Relaxed structures from a DFT study of gaseous CF3CH2I; name: 1,1,1-trifluoro-2-iodoethane

They can include metastable forms and fragments. An ion may have rearranged or come apart. Learned potentials proposed many of the starting structures.

The neutral form of the molecule with SMILES FC(F)(F)CI (2 C, 3 F, 2 H and 1 I atoms, singlet), relaxed in ωB97X-D3(BJ):
8
pbc="F F F"
F 1.53 -1.004 -0.097
C 0.762 0.101 0
F 1.107 0.727 1.134
F 1.085 0.901 -1.026
C -0.694 -0.302 -0.02
I -1.998 1.351 0.159
H -0.908 -0.8 -0.962
H -0.884 -0.974 0.813

The cation of the molecule with SMILES FC(F)(F)CI (2 C, 3 F, 2 H and 1 I atoms, charge +1, doublet), relaxed in ωB97X-D3(BJ):
8
pbc="F F F"
F -1.131 0.612 1.163
C -0.77 0.217 -0.06
F -0.776 1.279 -0.869
F -1.629 -0.685 -0.508
C 0.621 -0.419 -0.027
I 2.05 0.986 0.642
H 0.678 -1.254 0.676
H 0.957 -0.735 -1.017

The anion of the molecule with SMILES FC(F)(F)CI (2 C, 3 F, 2 H and 1 I atoms, charge -1, doublet), relaxed in ωB97X-D3(BJ):
8
pbc="F F F"
F 1.85 0.046 0.862
C 0.604 0.429 0.366
F -0.004 1.009 1.425
F 0.891 1.41 -0.52
C -0.155 -0.678 -0.215
I -2.772 0.195 -1.217
H 0.17 -1.028 -1.182
H -0.585 -1.383 0.481

The neutral form of the molecule with SMILES F[C](F)CI (2 C, 2 F, 2 H and 1 I atoms, doublet), relaxed in ωB97X-D3(BJ):
7
pbc="F F F"
F 1.31 1.172 0.623
C 0.904 -0.015 0.194
F 1.604 -0.394 -0.866
C -0.525 -0.295 0.207
I -1.608 0.897 -1.268
H -0.964 -0.035 1.165
H -0.722 -1.33 -0.055

The cation of the molecule with SMILES F[C](F)CI (2 C, 2 F, 2 H and 1 I atoms, charge +1, singlet), relaxed in ωB97X-D3(BJ):
7
pbc="F F F"
F 1.342 0.94 0.773
C 0.783 0.02 0.114
F 1.579 -0.673 -0.579
C -0.625 -0.245 0.182
I -1.093 1.077 -1.471
H -1.098 0.141 1.081
H -0.889 -1.261 -0.099

The anion of the molecule with SMILES F[C](F)CI (2 C, 2 F, 2 H and 1 I atoms, charge -1, singlet), relaxed in ωB97X-D3(BJ):
7
pbc="F F F"
F -1.034 -0.632 1.616
C 0.153 -0.518 1.03
F 1.077 -1.029 1.853
C 0.389 0.004 -0.15
I -1.589 1.732 -3.068
H -0.404 0.408 -0.772
H 1.408 0.034 -0.508

The neutral form of the molecule with SMILES FC(F)(F)[CH]I (2 C, 3 F, 1 H and 1 I atoms, doublet), relaxed in ωB97X-D3(BJ):
7
pbc="F F F"
F -1.595 0.755 -0.056
C -0.626 -0.163 0.11
F -0.919 -1.215 -0.672
F -0.704 -0.597 1.387
C 0.699 0.435 -0.205
I 2.338 -0.724 -0.383
H 0.807 1.509 -0.182

The cation of the molecule with SMILES FC(F)(F)[CH]I (2 C, 3 F, 1 H and 1 I atoms, charge +1, singlet), relaxed in ωB97X-D3(BJ):
7
pbc="F F F"
F -1.629 0.428 -0.197
C -0.589 -0.221 0.312
F -0.681 -1.51 0.044
F -0.515 -0.03 1.622
C 0.665 0.412 -0.303
I 1.941 -0.554 -1.37
H 0.808 1.474 -0.107

The anion of the molecule with SMILES FC(F)(F)[CH]I (2 C, 3 F, 1 H and 1 I atoms, charge -1, singlet), relaxed in ωB97X-D3(BJ):
7
pbc="F F F"
F -1.711 0.504 0.276
C -0.536 -0.196 0.135
F -0.879 -1.4 -0.409
F -0.229 -0.538 1.462
C 0.417 0.585 -0.65
I 2.299 -0.45 -0.723
H 0.638 1.496 -0.09
